Relaxed point defects in CaSrMgP2 (Cmc21)

Each is one defect in a periodic cell, named by the atoms that it adds and removes. Nearby atoms may have rearranged, and its site needn't be the most stable one. Unless it was free, the lattice is the bulk crystal's, which may come from another functional.

One P vacancy (Ca10Mg10P19Sr10, charge -3), relaxed in r2SCAN:
49
Lattice="-2.1146 -7.8414 -7.6287 2.1146 -7.8414 7.6287 -8.4582 0 7.6287" pbc="T T T"
Sr -2.092 -6.955 -5.068
P -4.189 -8.773 -3.663
Mg -4.088 -6.052 -2.464
Sr -6.294 -8.477 -1.381
Sr -2.105 -8.503 -1.34
Ca -2.145 -4.678 -0.193
P -8.467 -6.931 0.123
P 0.012 -6.959 0.22
P -4.248 -6.884 0.214
P -6.38 -10.646 0.745
P -2.198 -10.635 0.701
P -0.008 -2.854 0.767
P -4.186 -2.815 0.84
Mg -4.282 -9.355 1.338
Mg 0.007 -9.526 1.398
Mg -8.492 -9.368 1.364
Mg -2.072 -1.527 1.413
Sr -2.098 -7.205 2.464
Sr -6.408 -7.061 2.49
Ca -2.18 -11.106 3.524
Ca -6.399 -11.036 3.622
Ca 0.009 -3.194 3.644
Ca -4.198 -3.173 3.681
P 0.001 -8.92 3.979
P -8.475 -8.813 3.958
P -4.242 -8.806 3.966
P -2.085 -5.051 4.543
P -8.503 -12.9 4.602
P -4.324 -12.865 4.567
P -6.276 -5.009 4.62
Mg -8.58 -6.142 5.143
Mg -6.387 -14.15 5.167
Mg -4.191 -6.31 5.174
Mg -0.018 -6.345 5.199
Sr -2.112 -8.669 6.283
Sr -6.376 -8.496 6.259
Ca -4.165 -12.46 7.362
Ca -6.34 -4.672 7.423
Ca -2.135 -4.634 7.397
Ca -8.446 -12.548 7.547
P -0.004 -6.942 7.743
P -4.194 -6.88 7.776
P -6.26 -10.629 8.302
Mg -4.192 -9.375 8.988
Sr -6.351 -7.165 10.097
Sr -2.056 -7.093 10.119
Ca -6.333 -11.136 11.14
P -4.218 -8.808 11.579
Sr -6.343 -8.613 13.892

One P vacancy (Ca10Mg10P19Sr10, charge -1, atomic moments summing to 0.5 μB), relaxed in r2SCAN:
49
Lattice="-2.1146 -7.8414 -7.6287 2.1146 -7.8414 7.6287 -8.4582 0 7.6287" pbc="T T T"
Sr -2.099 -6.977 -5.097
P -4.196 -8.761 -3.662
Mg -4.106 -6.165 -2.448
Sr -6.315 -8.5 -1.377
Sr -2.109 -8.537 -1.347
Ca -2.125 -4.699 -0.14
P -8.461 -6.918 0.134
P -4.241 -6.889 0.189
P 0 -6.929 0.198
P -6.364 -10.655 0.741
P -2.17 -10.65 0.725
P -4.198 -2.823 0.799
P -0.004 -2.848 0.761
Mg -4.271 -9.361 1.339
Mg 0.001 -9.469 1.375
Mg -8.48 -9.367 1.36
Mg -2.083 -1.524 1.388
Sr -2.106 -7.193 2.464
Sr -6.392 -7.089 2.491
Ca -2.177 -11.079 3.545
Ca -6.371 -11.023 3.619
Ca 0.013 -3.184 3.624
Ca -4.213 -3.172 3.653
P 0.005 -8.902 3.974
P -8.477 -8.796 3.954
P -4.238 -8.802 3.962
P -8.482 -12.885 4.593
P -4.265 -12.87 4.589
P -6.324 -5.007 4.617
P -2.101 -5.044 4.551
Mg -6.368 -14.146 5.175
Mg -4.213 -6.307 5.174
Mg -0.004 -6.325 5.196
Mg -8.57 -6.207 5.177
Sr -2.112 -8.619 6.275
Sr -6.371 -8.51 6.253
Ca -4.2 -12.487 7.407
Ca -6.347 -4.673 7.443
Ca -2.124 -4.657 7.411
Ca -8.453 -12.53 7.513
P -4.21 -6.894 7.779
P 0 -6.935 7.756
P -6.291 -10.631 8.327
Mg -4.201 -9.365 8.973
Sr -6.353 -7.155 10.091
Sr -2.071 -7.101 10.112
Ca -6.308 -11.089 11.155
P -4.225 -8.798 11.576
Sr -6.334 -8.597 13.898

One P vacancy (Ca10Mg10P19Sr10, charge -2, atomic moments summing to 0.2 μB), loosely relaxed in r2SCAN:
49
Lattice="-2.1146 -7.8414 -7.6287 2.1146 -7.8414 7.6287 -8.4582 0 7.6287" pbc="T T T"
Sr -2.103 -6.952 -5.038
P -4.203 -8.802 -3.654
Mg -4.11 -6.096 -2.464
Sr -6.309 -8.478 -1.375
Sr -2.107 -8.504 -1.355
Ca -2.152 -4.662 -0.253
P -8.473 -6.923 0.13
P -4.242 -6.886 0.192
P 0.016 -6.931 0.202
P -6.366 -10.649 0.732
P -2.17 -10.644 0.719
P -0.004 -2.858 0.763
P -4.199 -2.814 0.838
Mg -4.271 -9.354 1.336
Mg 0.005 -9.465 1.374
Mg -8.488 -9.363 1.363
Mg -2.075 -1.531 1.409
Sr -2.101 -7.172 2.449
Sr -6.404 -7.066 2.49
Ca -2.198 -11.091 3.559
Ca -6.389 -11.036 3.612
Ca 0.004 -3.192 3.634
Ca -4.207 -3.18 3.669
P 0.004 -8.904 3.969
P -8.468 -8.815 3.952
P -4.234 -8.799 3.956
P -8.502 -12.89 4.6
P -4.324 -12.871 4.567
P -2.085 -5.05 4.561
P -6.273 -5.014 4.629
Mg -6.388 -14.15 5.172
Mg -4.189 -6.314 5.176
Mg -0.011 -6.339 5.201
Mg -8.567 -6.154 5.159
Sr -6.371 -8.503 6.248
Sr -2.109 -8.665 6.281
Ca -4.172 -12.472 7.376
Ca -6.342 -4.68 7.433
Ca -2.12 -4.668 7.422
Ca -8.455 -12.545 7.526
P -4.205 -6.905 7.785
P 0.007 -6.949 7.755
P -6.287 -10.632 8.32
Mg -4.201 -9.373 8.989
Sr -6.347 -7.159 10.099
Sr -2.056 -7.105 10.115
Ca -6.301 -11.117 11.156
P -4.224 -8.809 11.586
Sr -6.337 -8.614 13.898

One Sr vacancy (Ca10Mg10P20Sr9, charge -2), relaxed in r2SCAN:
49
Lattice="-2.1146 -7.8414 -7.6287 2.1146 -7.8414 7.6287 -8.4582 0 7.6287" pbc="T T T"
P -4.253 -8.852 -3.61
P -2.111 -4.937 -3.06
Mg -4.132 -6.357 -2.617
Sr -6.331 -8.559 -1.353
Sr -2.108 -8.586 -1.376
Ca -2.109 -4.645 -0.227
Ca 0.009 -12.757 0.142
P -8.386 -6.896 0.099
P -4.219 -6.903 0.135
P 0.005 -6.913 0.131
P 0.009 -2.854 0.736
P -2.119 -10.677 0.771
P -6.396 -10.625 0.789
P -4.178 -2.766 0.795
Mg 0.006 -9.392 1.34
Mg -4.239 -9.399 1.362
Mg -8.629 -9.207 1.433
Mg -1.935 -1.378 1.441
Sr -6.373 -7.154 2.446
Sr -2.114 -7.123 2.429
Ca -6.392 -11.007 3.629
Ca -2.098 -11.034 3.613
Ca -4.2 -3.158 3.615
Ca 0.019 -3.162 3.62
P 0.002 -8.763 3.939
P -8.429 -8.841 4.012
P -4.212 -8.781 3.96
P -4.202 -12.873 4.542
P -6.353 -5.04 4.553
P -2.125 -5.026 4.56
P -8.461 -12.872 4.668
Mg -8.541 -6.348 5.018
Mg -6.322 -14.126 5.19
Mg -4.231 -6.313 5.155
Mg -0.012 -6.29 5.193
Sr -6.361 -8.554 6.264
Sr -2.101 -8.578 6.28
Ca -4.168 -12.514 7.401
Ca -2.127 -4.668 7.43
Ca -6.365 -4.634 7.397
P -0.063 -6.908 7.725
P -4.245 -6.893 7.771
P -6.33 -10.68 8.386
Mg -4.232 -9.398 8.995
Sr -2.083 -7.164 10.072
Sr -6.345 -7.093 10.107
Ca -6.356 -11.021 11.25
P -4.239 -8.776 11.583
Sr -6.339 -8.51 13.919

One interstitial P atom (Ca10Mg10P21Sr10, charge +1), relaxed in r2SCAN:
51
Lattice="-2.1146 -7.8414 -7.6287 2.1146 -7.8414 7.6287 -8.4582 0 7.6287" pbc="T T T"
Sr -2.127 -7.122 -5.145
P -4.214 -8.828 -3.674
P -2.141 -5.001 -3.089
Mg -4.247 -6.328 -2.48
Sr -2.156 -8.59 -1.363
Sr -6.335 -8.612 -1.339
Ca -2.347 -4.659 -0.28
P -0.019 -6.829 0.035
P -4.243 -6.919 0.136
P -8.474 -6.988 0.197
P 0.007 -2.957 0.627
P -6.297 -10.659 0.836
P -2.091 -10.653 0.787
P -4.274 -2.824 0.788
Mg -8.419 -9.421 1.4
Mg -4.19 -9.367 1.404
P 0.03 -5.065 1.411
Mg -2.162 -1.579 1.378
Mg -0.002 -9.426 1.476
Sr -6.333 -7.161 2.467
Sr -2.123 -7.014 2.494
Ca -2.145 -11.013 3.645
Ca -4.226 -3.202 3.637
Ca -6.34 -11.047 3.681
Ca -0.006 -3.285 3.716
P -8.481 -8.794 3.992
P -4.213 -8.775 3.985
P -0.001 -8.733 3.967
P -6.33 -5.029 4.543
P -4.234 -12.873 4.608
P -8.425 -12.86 4.73
P -2.138 -5.01 4.73
Mg -8.465 -6.26 5.076
Mg -6.329 -14.163 5.237
Mg -4.218 -6.328 5.184
Mg 0.005 -6.297 5.231
Sr -6.312 -8.576 6.261
Sr -2.113 -8.556 6.293
Ca -6.092 -4.643 7.353
Ca -8.446 -12.524 7.524
Ca -4.252 -12.511 7.461
Ca -2.092 -4.684 7.53
P 0.022 -6.975 7.829
P -4.236 -6.919 7.8
P -6.362 -10.652 8.406
Mg -4.264 -9.369 9.024
Sr -2.125 -7.149 10.12
Sr -6.319 -7.021 10.137
Ca -6.326 -11.005 11.257
P -4.229 -8.79 11.618
Sr -6.344 -8.561 13.863

One interstitial P atom (Ca10Mg10P21Sr10, charge +3), relaxed in r2SCAN:
51
Lattice="-2.1146 -7.8414 -7.6287 2.1146 -7.8414 7.6287 -8.4582 0 7.6287" pbc="T T T"
Sr -2.142 -7.069 -5.172
P -4.215 -8.814 -3.681
P -2.154 -4.98 -3.083
Mg -4.256 -6.324 -2.508
Sr -6.341 -8.597 -1.363
Sr -2.164 -8.565 -1.393
Ca -2.425 -4.61 -0.31
P -4.216 -6.915 0.122
P -0.062 -6.702 0.097
P -8.472 -6.977 0.173
P -0.002 -3.001 0.678
P -6.315 -10.632 0.822
P -2.105 -10.624 0.758
P -4.278 -2.803 0.79
Mg -8.4 -9.367 1.425
Mg -4.209 -9.367 1.38
Mg -2.194 -1.532 1.406
Mg -0.008 -9.485 1.51
P 0.01 -5.043 1.452
Sr -6.318 -7.109 2.449
Sr -2.164 -7.102 2.524
Ca -2.181 -11.03 3.626
Ca -4.24 -3.197 3.632
Ca -6.345 -11.057 3.661
Ca -0.022 -3.235 3.756
P -4.246 -8.787 3.982
P -8.489 -8.749 3.986
P -0.012 -8.748 3.974
P -4.241 -12.873 4.601
P -6.342 -5.02 4.564
P -8.44 -12.863 4.672
P -2.148 -5.02 4.682
Mg -8.486 -6.227 5.044
Mg -6.33 -14.162 5.213
Mg -4.242 -6.341 5.167
Mg -0.003 -6.309 5.208
Sr -6.336 -8.593 6.23
Sr -2.121 -8.568 6.281
Ca -6.028 -4.611 7.332
Ca -4.265 -12.46 7.43
Ca -8.461 -12.501 7.481
Ca -2.085 -4.67 7.499
P 0.02 -6.965 7.805
P -4.28 -6.914 7.77
P -6.374 -10.647 8.392
Mg -4.269 -9.367 9.012
Sr -2.153 -7.119 10.099
Sr -6.311 -7.081 10.165
Ca -6.329 -11.013 11.244
P -4.232 -8.787 11.606
Sr -6.355 -8.588 13.852

One interstitial P atom (Ca10Mg10P21Sr10, charge -1), loosely relaxed in r2SCAN:
51
Lattice="-2.1146 -7.8414 -7.6287 2.1146 -7.8414 7.6287 -8.4582 0 7.6287" pbc="T T T"
Sr -2.118 -7.224 -5.242
P -4.274 -8.775 -3.705
P -2.121 -5.28 -3.149
Mg -4.269 -6.338 -2.514
Sr -6.365 -8.534 -1.377
Sr -2.098 -8.433 -1.402
Ca -2.109 -4.37 -0.47
P -8.449 -6.866 0.133
P -4.26 -6.844 0.082
P -2.083 -10.567 0.696
P -6.319 -10.613 0.76
P -4.28 -2.779 0.788
P 0.026 -2.76 0.819
Mg -8.43 -9.35 1.347
Mg -4.185 -9.289 1.316
Mg -2.147 -1.52 1.321
Mg 0 -9.218 1.36
Sr -6.327 -7.092 2.413
Sr -2.164 -6.809 2.356
Ca -2.212 -11.151 3.499
Ca -6.323 -10.951 3.622
Ca -4.25 -3.101 3.608
Ca 0.004 -3.081 3.647
P -0.008 -8.228 3.815
P -8.402 -8.757 3.933
P -4.183 -8.704 3.901
P -4.268 -12.862 4.55
P -8.422 -12.699 4.633
P -6.301 -5.022 4.55
P -2.145 -4.85 4.621
P -0.001 -10.221 4.827
Mg -8.421 -6.319 5.109
Mg -6.379 -14.102 5.19
Mg -4.174 -6.254 5.17
Mg 0.002 -6.081 5.23
Sr -2.069 -8.555 6.192
Sr -6.315 -8.489 6.243
Ca -4.231 -12.458 7.404
Ca -6.353 -4.587 7.366
Ca -8.437 -12.44 7.484
Ca -2.111 -4.596 7.451
P -8.428 -6.795 7.715
P -4.212 -6.836 7.746
P -0.012 -6.831 7.774
P -6.359 -10.579 8.34
Mg -4.261 -9.304 8.959
Sr -2.125 -7.111 10.05
Sr -6.279 -6.885 10.049
Ca -6.232 -11.142 11.129
P -4.269 -8.715 11.557
Sr -6.399 -8.551 13.838

One interstitial P atom (Ca10Mg10P21Sr10, charge -3), relaxed in r2SCAN:
51
Lattice="-2.1146 -7.8414 -7.6287 2.1146 -7.8414 7.6287 -8.4582 0 7.6287" pbc="T T T"
Sr -2.117 -7.147 -5.184
P -4.268 -8.769 -3.701
P -2.095 -5.069 -3.026
Mg -4.186 -6.32 -2.422
Sr -2.153 -8.757 -1.397
Sr -6.334 -8.603 -1.358
Ca -1.918 -4.679 -0.066
P -4.228 -6.96 0.136
P -8.378 -6.837 0.173
P -0.017 -2.444 0.434
P -6.368 -10.692 0.75
P -4.218 -2.791 0.723
P -2.154 -10.722 0.854
Mg -8.448 -9.305 1.228
Mg -2.144 -1.433 1.258
Mg -4.254 -9.424 1.405
Mg -0.011 -9.442 1.353
P -0.033 -5.268 2.105
Sr -2.144 -7.146 2.42
Sr -6.328 -7.118 2.471
Ca -0.002 -3.025 3.441
Ca -6.393 -11.046 3.569
Ca -4.262 -3.208 3.607
Ca -2.076 -11.005 3.704
P -8.44 -8.819 3.832
P -4.263 -8.819 3.989
P -0.029 -8.825 3.971
P -4.168 -12.825 4.604
Mg -0.056 -6.032 4.574
P -6.426 -5.038 4.611
P -2.333 -4.985 4.749
P -8.317 -12.822 4.78
Mg -8.471 -6.467 5.125
Mg -6.239 -14.069 5.247
Mg -4.358 -6.28 5.295
Sr -6.326 -8.781 6.281
Sr -2.074 -8.387 6.251
Ca -8.466 -12.5 7.523
Ca -4.17 -12.509 7.474
P -8.468 -7.323 7.507
Ca -2.146 -4.705 7.496
Ca -6.589 -4.689 7.575
P -4.289 -6.967 7.826
P -0.05 -6.801 7.878
P -6.308 -10.739 8.543
Mg -4.224 -9.386 9.033
Sr -6.375 -7.144 10.059
Sr -2.134 -7.091 10.116
Ca -6.359 -10.987 11.442
P -4.197 -8.767 11.632
Sr -6.431 -8.154 13.783

One interstitial P atom (Ca10Mg10P21Sr10, charge +2, atomic moments summing to 0.5 μB), relaxed in r2SCAN:
51
Lattice="-2.1146 -7.8414 -7.6287 2.1146 -7.8414 7.6287 -8.4582 0 7.6287" pbc="T T T"
Sr -2.139 -7.094 -5.158
P -4.224 -8.814 -3.68
P -2.155 -4.983 -3.091
Mg -4.257 -6.323 -2.498
Sr -6.343 -8.593 -1.35
Sr -2.167 -8.576 -1.389
Ca -2.409 -4.619 -0.308
P -4.223 -6.911 0.127
P -0.038 -6.751 0.055
P -8.485 -6.982 0.183
P -0.002 -2.98 0.649
P -6.31 -10.642 0.823
P -2.104 -10.636 0.769
P -4.286 -2.803 0.785
Mg -8.412 -9.388 1.415
Mg -4.206 -9.361 1.386
P 0.01 -5.056 1.414
Mg -2.185 -1.551 1.393
Mg -0.01 -9.466 1.5
Sr -6.333 -7.129 2.447
Sr -2.151 -7.06 2.519
Ca -2.176 -11.01 3.64
Ca -4.236 -3.192 3.632
Ca -6.347 -11.049 3.664
Ca -0.017 -3.247 3.733
P -8.486 -8.767 3.989
P -4.243 -8.776 3.978
P -0.008 -8.738 3.969
P -6.338 -5.021 4.547
P -4.244 -12.869 4.6
P -8.44 -12.855 4.693
P -2.146 -5.007 4.699
Mg -8.481 -6.236 5.045
Mg -6.337 -14.157 5.222
Mg -4.231 -6.329 5.169
Mg -0.005 -6.296 5.214
Sr -6.329 -8.582 6.239
Sr -2.126 -8.558 6.275
Ca -6.051 -4.612 7.327
Ca -4.266 -12.489 7.444
Ca -8.458 -12.511 7.493
Ca -2.095 -4.671 7.506
P 0.013 -6.968 7.813
P -4.269 -6.912 7.78
P -6.375 -10.646 8.394
Mg -4.276 -9.362 9.016
Sr -2.148 -7.131 10.109
Sr -6.317 -7.054 10.157
Ca -6.327 -11.003 11.249
P -4.237 -8.785 11.61
Sr -6.353 -8.567 13.851

One interstitial Sr atom (Ca10Mg10P20Sr11, charge +2), relaxed in r2SCAN:
51
Lattice="-2.1146 -7.8414 -7.6287 2.1146 -7.8414 7.6287 -8.4582 0 7.6287" pbc="T T T"
Sr -2.111 -6.931 -5.059
P -4.268 -8.533 -3.51
Sr -2.104 -10.54 -3.22
P -2.125 -4.868 -2.914
Mg -4.304 -6.118 -2.369
Sr -6.354 -8.443 -1.238
Sr -2.122 -8.09 -1.153
Ca -4.223 -12.432 -0.134
Ca -2.243 -4.47 -0.132
P -8.49 -6.793 0.233
P -4.287 -6.721 0.269
P 0.055 -6.705 0.322
P -2.123 -10.471 0.694
P -6.365 -10.577 0.856
P -4.196 -2.724 0.903
P 0.006 -2.73 1.057
Mg -4.307 -9.321 1.407
Mg 0.005 -9.283 1.437
Mg -8.445 -9.255 1.536
Mg -2.119 -1.408 1.552
Sr -6.35 -6.94 2.548
Ca 0.01 -5.041 2.499
Sr -2.301 -7.255 2.569
Ca -2.146 -10.948 3.621
Ca -6.357 -10.918 3.709
Ca -4.202 -3.07 3.741
P -4.285 -8.749 4.049
P 0.004 -8.675 4.021
P -8.415 -8.515 4.119
P -8.501 -12.84 4.554
P -2.059 -5.004 4.566
P -4.283 -12.703 4.662
P -6.285 -4.863 4.679
Mg -4.216 -6.245 5.243
Mg -6.343 -14.07 5.263
Mg -8.395 -6.089 5.28
Mg 0.018 -6.327 5.352
Sr -2.107 -8.552 6.366
Sr -6.334 -8.456 6.371
Ca -8.434 -12.412 7.486
Ca -4.26 -12.386 7.522
Ca -6.181 -4.552 7.476
P -4.181 -6.826 7.828
P 0.013 -6.812 7.881
P -6.338 -10.543 8.498
Mg -4.159 -9.348 9.079
Sr -6.151 -7.274 10.173
Sr -2.13 -6.977 10.179
Ca -6.331 -10.927 11.328
P -4.171 -8.731 11.717
Sr -6.316 -8.565 14.056

One interstitial Sr atom (Ca10Mg10P20Sr11, charge +1, atomic moments summing to 0.3 μB), relaxed in r2SCAN:
51
Lattice="-2.1146 -7.8414 -7.6287 2.1146 -7.8414 7.6287 -8.4582 0 7.6287" pbc="T T T"
Sr -2.105 -7.059 -5.062
P -4.254 -8.595 -3.5
P -2.134 -4.921 -2.975
Sr -2.114 -10.638 -2.719
Mg -4.329 -6.135 -2.397
Sr -6.367 -8.455 -1.235
Sr -2.123 -7.972 -1.157
Ca -2.224 -4.418 -0.187
P -8.465 -6.784 0.255
P -4.304 -6.692 0.264
P 0.058 -6.643 0.327
P -2.093 -10.448 0.618
P -6.317 -10.566 0.826
P -0.058 -2.674 0.774
P -4.222 -2.729 0.921
Mg -4.267 -9.295 1.348
Mg 0.021 -9.256 1.429
Mg -2.115 -1.448 1.544
Mg -8.499 -9.439 1.577
Sr -2.249 -7.172 2.547
Sr -6.375 -7.032 2.533
Ca 0.136 -4.771 2.461
Ca -2.141 -10.943 3.572
Ca -6.428 -10.984 3.663
Ca -4.201 -3.067 3.75
P -4.255 -8.75 4.018
P -0.007 -8.696 4.014
P -8.441 -8.602 4.135
P -4.279 -12.697 4.638
P -2.055 -4.983 4.576
P -6.277 -4.902 4.629
P -8.516 -12.879 4.726
Mg -4.204 -6.267 5.214
Mg -6.321 -14.051 5.292
Mg -0.02 -6.337 5.35
Mg -8.38 -6.086 5.252
Sr -2.107 -8.582 6.359
Sr -6.33 -8.468 6.351
Ca -4.264 -12.382 7.537
Ca -2.156 -4.631 7.542
Ca -6.167 -4.535 7.462
Ca -8.401 -12.471 7.602
P -4.175 -6.847 7.807
P -0.02 -6.808 7.909
P -6.339 -10.529 8.5
Mg -4.187 -9.329 9.088
Sr -6.165 -7.144 10.172
Sr -2.121 -7.028 10.187
Ca -6.333 -10.902 11.349
P -4.184 -8.711 11.707
Sr -6.316 -8.429 14.008

One interstitial Ca atom (Ca11Mg10P20Sr10, charge +2), loosely relaxed in r2SCAN:
51
Lattice="-2.1146 -7.8414 -7.6287 2.1146 -7.8414 7.6287 -8.4582 0 7.6287" pbc="T T T"
Ca -2.126 -7.799 -4.971
P -4.276 -8.973 -3.608
P -2.128 -5.298 -3.326
Mg -4.285 -6.414 -2.516
Sr -6.368 -8.698 -1.31
Sr -2.278 -8.493 -1.29
Ca -2.143 -4.751 -0.29
P -4.272 -6.951 0.173
P -0.025 -6.983 0.155
P -8.458 -7.138 0.319
P -2.058 -10.707 0.748
P -6.288 -10.796 0.791
P -4.27 -2.981 0.777
P -0.025 -2.945 0.827
Sr 0 -12.964 1.096
Mg -8.404 -9.597 1.403
Mg -4.215 -9.431 1.379
Mg -2.205 -1.704 1.388
Mg -0.016 -9.348 1.486
Sr -6.345 -7.249 2.511
Sr -2.115 -7.116 2.519
Ca -6.208 -11.16 3.582
Ca -0.131 -3.418 3.595
Ca -2.168 -11.053 3.701
Ca -4.268 -3.304 3.665
Ca -8.402 -3.236 3.697
P -4.197 -8.859 3.975
P 0.002 -8.891 4.043
P -8.449 -9.043 4.124
P -8.458 -12.985 4.619
P -6.359 -5.167 4.638
P -4.258 -12.962 4.655
P -2.09 -5.123 4.706
Mg -8.475 -6.447 5.157
Mg -4.182 -6.341 5.237
Mg -6.374 -14.223 5.339
Mg 0.033 -6.385 5.356
Ca -8.445 -10.881 6.299
Sr -2.116 -8.644 6.33
Sr -6.192 -8.449 6.316
Ca -4.232 -12.62 7.498
Ca -6.348 -4.772 7.479
Ca -2.091 -4.78 7.536
P -0.018 -7.112 7.934
P -4.194 -6.962 7.862
P -6.396 -10.692 8.366
Mg -4.221 -9.474 9.027
Sr -6.325 -7.205 10.161
Sr -2.142 -7.235 10.171
P -4.253 -8.908 11.645
Sr -6.347 -8.676 14.003

One interstitial Mg atom (Ca10Mg11P20Sr10, charge +2), relaxed in r2SCAN:
51
Lattice="-2.1146 -7.8414 -7.6287 2.1146 -7.8414 7.6287 -8.4582 0 7.6287" pbc="T T T"
Sr -2.12 -7.054 -5.157
P -4.232 -8.72 -3.601
Ca -2.113 -10.653 -3.545
P -2.127 -5.025 -2.968
Mg -4.292 -6.291 -2.436
Sr -6.37 -8.577 -1.342
Sr -2.113 -8.316 -1.243
Ca -2.256 -4.667 -0.153
P -8.522 -6.942 0.118
P -4.293 -6.899 0.186
P 0.03 -6.79 0.365
P -2.121 -10.647 0.657
P -6.354 -10.701 0.76
P -4.207 -2.872 0.813
P 0.009 -2.934 1.024
Mg -4.295 -9.45 1.32
Mg 0.004 -9.482 1.389
Mg -8.453 -9.412 1.458
Mg -2.118 -1.575 1.47
Mg 0.027 -5.101 2.319
Sr -2.236 -7.413 2.466
Sr -6.362 -7.101 2.471
Ca -6.349 -11.053 3.611
Ca -2.153 -11.105 3.57
Ca -4.207 -3.202 3.646
P -4.278 -8.875 3.969
P 0.018 -8.907 3.963
P -8.453 -8.69 4.059
P -1.969 -5.086 4.334
P -4.291 -12.879 4.577
P -6.282 -5.027 4.619
Mg -6.393 -14.224 5.115
Mg 0.03 -6.477 5.144
Mg -4.165 -6.375 5.108
Mg -8.416 -6.212 5.23
Sr -2.091 -8.71 6.274
Sr -6.324 -8.553 6.284
Ca -8.48 -12.543 7.31
Ca -2.058 -4.71 7.335
Ca -4.276 -12.542 7.422
Ca -6.154 -4.709 7.44
P 0.024 -6.963 7.735
P -4.156 -6.948 7.716
P -6.346 -10.688 8.372
Mg -4.169 -9.483 8.976
Sr -6.2 -7.42 10.065
Sr -2.117 -7.128 10.073
Ca -6.329 -11.095 11.216
P -4.191 -8.87 11.61
P -6.467 -5.08 11.934
Sr -6.332 -8.785 13.973

P in place of one Sr atom (Ca10Mg10P21Sr9, charge +3), relaxed in r2SCAN:
50
Lattice="-2.1146 -7.8414 -7.6287 2.1146 -7.8414 7.6287 -8.4582 0 7.6287" pbc="T T T"
P -2.096 -7.387 -4.136
P -3.882 -8.528 -3.81
P -2.096 -5.351 -3.445
Mg -4.286 -6.229 -2.381
Sr -6.355 -8.566 -1.353
Sr -2.109 -8.643 -1.217
Ca -2.117 -4.666 0.018
Ca 0.013 -12.74 0.106
P -8.383 -6.903 0.064
P -4.207 -6.896 0.109
P -0.025 -6.927 0.145
P -0.002 -2.865 0.656
P -2.152 -10.704 0.818
P -6.419 -10.591 0.801
P -4.154 -2.776 0.774
Mg -8.613 -9.232 1.218
Mg -1.968 -1.384 1.204
Mg 0.012 -9.486 1.393
Mg -4.285 -9.405 1.377
Sr -6.388 -7.05 2.395
Sr -2.125 -7.228 2.488
Ca -4.35 -3.31 3.532
Ca 0.019 -3.308 3.497
Ca -6.275 -11.15 3.57
Ca -2.214 -11.004 3.591
P -4.351 -8.781 3.948
P -8.778 -8.531 3.856
P 0.001 -8.904 3.966
P -2.143 -4.978 4.491
P -8.443 -12.826 4.619
P -4.204 -12.844 4.567
P -6.353 -5.019 4.595
Mg -6.313 -14.122 5.179
Mg -4.243 -6.315 5.158
Mg -0.012 -6.241 5.19
Mg -8.388 -6.216 5.296
Sr -2.122 -8.58 6.249
Sr -6.334 -8.575 6.308
Ca -4.245 -12.441 7.408
Ca -2.126 -4.633 7.374
Ca -6.279 -4.62 7.456
P -0.076 -6.888 7.678
P -4.248 -6.896 7.753
P -6.306 -10.665 8.396
Mg -4.185 -9.35 8.962
Sr -2.075 -7.033 10.003
Sr -6.326 -7.148 10.108
Ca -6.213 -10.984 11.202
P -4.101 -8.769 11.546
Sr -6.334 -8.498 13.844

P in place of one Sr atom (Ca10Mg10P21Sr9, charge -1), relaxed in r2SCAN:
50
Lattice="-2.1146 -7.8414 -7.6287 2.1146 -7.8414 7.6287 -8.4582 0 7.6287" pbc="T T T"
P -2.13 -6.94 -6.319
P -4.263 -8.862 -3.53
P -2.125 -4.896 -2.92
Mg -4.14 -6.347 -2.56
Sr -6.38 -8.534 -1.333
Sr -2.127 -8.539 -1.339
Ca -2.128 -4.656 -0.128
P -8.629 -6.97 0.104
P -4.294 -6.88 0.199
P -0.002 -6.933 0.17
P -6.417 -10.585 0.815
P -2.142 -10.643 0.782
P 0.007 -3.017 0.837
P -4.14 -2.716 0.853
Mg 0.006 -9.356 1.347
Mg -4.262 -9.367 1.388
Mg -8.755 -9.259 1.532
Mg -1.793 -1.4 1.546
Sr -6.414 -7.189 2.492
Sr -2.118 -7.131 2.477
Ca -2.091 -11.063 3.618
Ca -6.375 -10.998 3.651
Ca -4.198 -3.175 3.66
Ca 0.005 -3.192 3.717
P 0.021 -8.775 3.935
P -4.203 -8.801 4
P -8.443 -8.846 4.076
P -8.452 -12.854 4.591
P -4.234 -12.925 4.596
P -6.35 -5.062 4.584
P -2.091 -5.071 4.64
Mg -6.397 -14.168 5.138
Mg -8.56 -6.333 5.08
Mg 0.066 -6.331 5.142
Mg -4.212 -6.328 5.184
Sr -2.045 -8.591 6.289
Sr -6.351 -8.511 6.278
Ca -4.098 -12.42 7.421
Ca -6.347 -4.648 7.438
Ca -8.447 -12.402 7.494
Ca -2.174 -4.582 7.467
P 0.147 -6.95 7.721
P -4.154 -6.891 7.799
P -6.298 -10.648 8.37
Mg -4.203 -9.378 9.012
Sr -2.052 -7.224 10.123
Sr -6.336 -7.103 10.076
Ca -6.378 -11.097 11.193
P -4.263 -8.796 11.595
Sr -6.356 -8.798 13.894
